Relaxed structures from a DFT study of HCOO adsorbed on Rh(211)

They can include metastable forms and reference structures, such as a clean host or a free molecule. Learned potentials proposed many of the starting structures, and made any amorphous part.

A slab (CHO2Rh72), relaxed in rev-vdW-DF2 with the first 36 atoms held:
76
Lattice="10.4379 0 0 -2.0876 10.227 0 0 0 25" pbc="T T F"
Rh 9.394 0.852 6
Rh 7.307 2.557 6
Rh 5.219 4.261 6
Rh 3.131 5.966 6
Rh 1.044 7.67 6
Rh -1.044 9.375 6
Rh 3.479 0 6.778
Rh 1.392 1.704 6.778
Rh -0.696 3.409 6.778
Rh 7.654 5.114 6.778
Rh 5.567 6.818 6.778
Rh 3.479 8.523 6.778
Rh 5.915 0.852 7.556
Rh 3.827 2.557 7.556
Rh 1.74 4.261 7.556
Rh -0.348 5.966 7.556
Rh 8.002 7.67 7.556
Rh 5.915 9.375 7.556
Rh 0 0 8.334
Rh 8.35 1.704 8.334
Rh 6.263 3.409 8.334
Rh 4.175 5.114 8.334
Rh 2.088 6.818 8.334
Rh 0 8.523 8.334
Rh 2.436 0.852 9.112
Rh 0.348 2.557 9.112
Rh 8.698 4.261 9.112
Rh 6.611 5.966 9.112
Rh 4.523 7.67 9.112
Rh 2.436 9.375 9.112
Rh 6.959 0 9.89
Rh 4.871 1.704 9.89
Rh 2.783 3.409 9.89
Rh 0.696 5.114 9.89
Rh -1.392 6.818 9.89
Rh 6.959 8.523 9.89
Rh 9.381 0.837 10.656
Rh 7.291 2.542 10.657
Rh 5.207 4.248 10.655
Rh 3.121 5.953 10.656
Rh 1.033 7.656 10.655
Rh -1.055 9.356 10.656
Rh 1.374 1.68 11.395
Rh 9.722 3.387 11.395
Rh 7.634 5.095 11.395
Rh 5.547 6.798 11.397
Rh 3.464 8.499 11.397
Rh 1.378 10.203 11.395
Rh 5.929 0.838 12.204
Rh 3.834 2.55 12.178
Rh 1.74 4.262 12.176
Rh -0.356 5.971 12.178
Rh 7.986 7.681 12.204
Rh 5.913 9.372 12.208
Rh 0.002 0.004 13.029
Rh 8.354 1.707 13.029
Rh 6.266 3.412 13.037
Rh 4.175 5.114 13.042
Rh 2.088 6.818 13.042
Rh 0.002 8.526 13.037
Rh 2.424 0.846 13.69
Rh 0.345 2.552 13.69
Rh 8.694 4.248 13.69
Rh 6.607 5.949 13.691
Rh 4.511 7.655 13.693
Rh 2.42 9.368 13.691
Rh 4.822 1.673 14.411
Rh 2.748 3.366 14.413
Rh 0.661 5.07 14.413
Rh 9.025 6.763 14.411
Rh 6.951 8.478 14.452
Rh 4.83 10.209 14.452
O 6.9 8.781 16.495
O 5.139 10.218 16.495
C 6.057 9.545 17.05
H 6.131 9.636 18.15

A slab (CHO2Rh72), relaxed in rev-vdW-DF2 with the first 36 atoms held:
76
Lattice="10.4379 0 0 -2.0876 10.227 0 0 0 25" pbc="T T F"
Rh 9.394 0.852 6
Rh 7.307 2.557 6
Rh 5.219 4.261 6
Rh 3.131 5.966 6
Rh 1.044 7.67 6
Rh -1.044 9.375 6
Rh 3.479 0 6.778
Rh 1.392 1.704 6.778
Rh -0.696 3.409 6.778
Rh 7.654 5.114 6.778
Rh 5.567 6.818 6.778
Rh 3.479 8.523 6.778
Rh 5.915 0.852 7.556
Rh 3.827 2.557 7.556
Rh 1.74 4.261 7.556
Rh -0.348 5.966 7.556
Rh 8.002 7.67 7.556
Rh 5.915 9.375 7.556
Rh 0 0 8.334
Rh 8.35 1.704 8.334
Rh 6.263 3.409 8.334
Rh 4.175 5.114 8.334
Rh 2.088 6.818 8.334
Rh 0 8.523 8.334
Rh 2.436 0.852 9.112
Rh 0.348 2.557 9.112
Rh 8.698 4.261 9.112
Rh 6.611 5.966 9.112
Rh 4.523 7.67 9.112
Rh 2.436 9.375 9.112
Rh 6.959 0 9.89
Rh 4.871 1.704 9.89
Rh 2.783 3.409 9.89
Rh 0.696 5.114 9.89
Rh -1.392 6.818 9.89
Rh 6.959 8.523 9.89
Rh 9.385 0.84 10.655
Rh 7.299 2.545 10.654
Rh 5.209 4.249 10.652
Rh 3.122 5.953 10.655
Rh 1.03 7.656 10.659
Rh -1.056 9.364 10.655
Rh 1.358 1.689 11.427
Rh 9.733 3.376 11.418
Rh 7.644 5.089 11.392
Rh 5.549 6.795 11.392
Rh 3.46 8.498 11.393
Rh 1.371 10.206 11.391
Rh 5.916 0.848 12.173
Rh 3.82 2.559 12.172
Rh 1.734 4.258 12.193
Rh -0.334 5.955 12.199
Rh 8.007 7.664 12.177
Rh 5.914 9.372 12.175
Rh 8.338 1.7 13.024
Rh 6.26 3.411 13.037
Rh 4.175 5.12 13.032
Rh 2.085 6.814 13.037
Rh 0.005 8.52 13.038
Rh 8.349 10.218 13.029
Rh 2.442 0.83 13.689
Rh 8.667 4.268 13.678
Rh 6.596 5.959 13.689
Rh 4.516 7.661 13.693
Rh 2.431 9.364 13.691
Rh 0.34 2.533 13.777
Rh 4.85 1.657 14.407
Rh 2.816 3.361 14.403
Rh 0.665 5.088 14.448
Rh 8.995 6.794 14.412
Rh 6.925 8.483 14.411
Rh 4.836 10.181 14.415
O -0.008 2.276 15.85
O 0.52 4.421 16.417
C 0.168 3.225 16.666
H -0.003 2.986 17.733

A slab (CHO2Rh72), relaxed in rev-vdW-DF2 with the first 36 atoms held:
76
Lattice="10.4379 0 0 -2.0876 10.227 0 0 0 25" pbc="T T F"
Rh 9.394 0.852 6
Rh 7.307 2.557 6
Rh 5.219 4.261 6
Rh 3.131 5.966 6
Rh 1.044 7.67 6
Rh -1.044 9.375 6
Rh 3.479 0 6.778
Rh 1.392 1.704 6.778
Rh -0.696 3.409 6.778
Rh 7.654 5.114 6.778
Rh 5.567 6.818 6.778
Rh 3.479 8.523 6.778
Rh 5.915 0.852 7.556
Rh 3.827 2.557 7.556
Rh 1.74 4.261 7.556
Rh -0.348 5.966 7.556
Rh 8.002 7.67 7.556
Rh 5.915 9.375 7.556
Rh 0 0 8.334
Rh 8.35 1.704 8.334
Rh 6.263 3.409 8.334
Rh 4.175 5.114 8.334
Rh 2.088 6.818 8.334
Rh 0 8.523 8.334
Rh 2.436 0.852 9.112
Rh 0.348 2.557 9.112
Rh 8.698 4.261 9.112
Rh 6.611 5.966 9.112
Rh 4.523 7.67 9.112
Rh 2.436 9.375 9.112
Rh 6.959 0 9.89
Rh 4.871 1.704 9.89
Rh 2.783 3.409 9.89
Rh 0.696 5.114 9.89
Rh -1.392 6.818 9.89
Rh 6.959 8.523 9.89
Rh -1.051 9.367 10.649
Rh 9.38 0.84 10.656
Rh 7.295 2.544 10.655
Rh 5.208 4.248 10.655
Rh 3.121 5.952 10.655
Rh 1.035 7.655 10.656
Rh 1.372 1.684 11.394
Rh 9.72 3.394 11.392
Rh 7.622 5.095 11.419
Rh 5.555 6.782 11.419
Rh 3.469 8.498 11.392
Rh 1.375 10.204 11.394
Rh 5.919 0.847 12.176
Rh 3.826 2.555 12.176
Rh 1.734 4.265 12.177
Rh -0.368 5.983 12.203
Rh 8.002 7.669 12.175
Rh 5.936 9.359 12.203
Rh 0.009 0.006 13.029
Rh 8.356 1.703 13.039
Rh 6.261 3.395 13.027
Rh 4.162 5.109 13.027
Rh 2.085 6.823 13.039
Rh 0.004 8.533 13.029
Rh 2.432 0.848 13.694
Rh 0.345 2.549 13.691
Rh 8.704 4.236 13.687
Rh 4.498 7.671 13.687
Rh 2.428 9.371 13.691
Rh 6.585 5.935 13.764
Rh 4.84 1.662 14.414
Rh 2.748 3.37 14.414
Rh 0.673 5.066 14.413
Rh 9.043 6.779 14.426
Rh 6.921 8.512 14.425
Rh 4.829 10.195 14.413
O 6.381 5.68 15.885
O 7.804 7.427 16.204
C 7.028 6.474 16.607
H 6.936 6.36 17.703
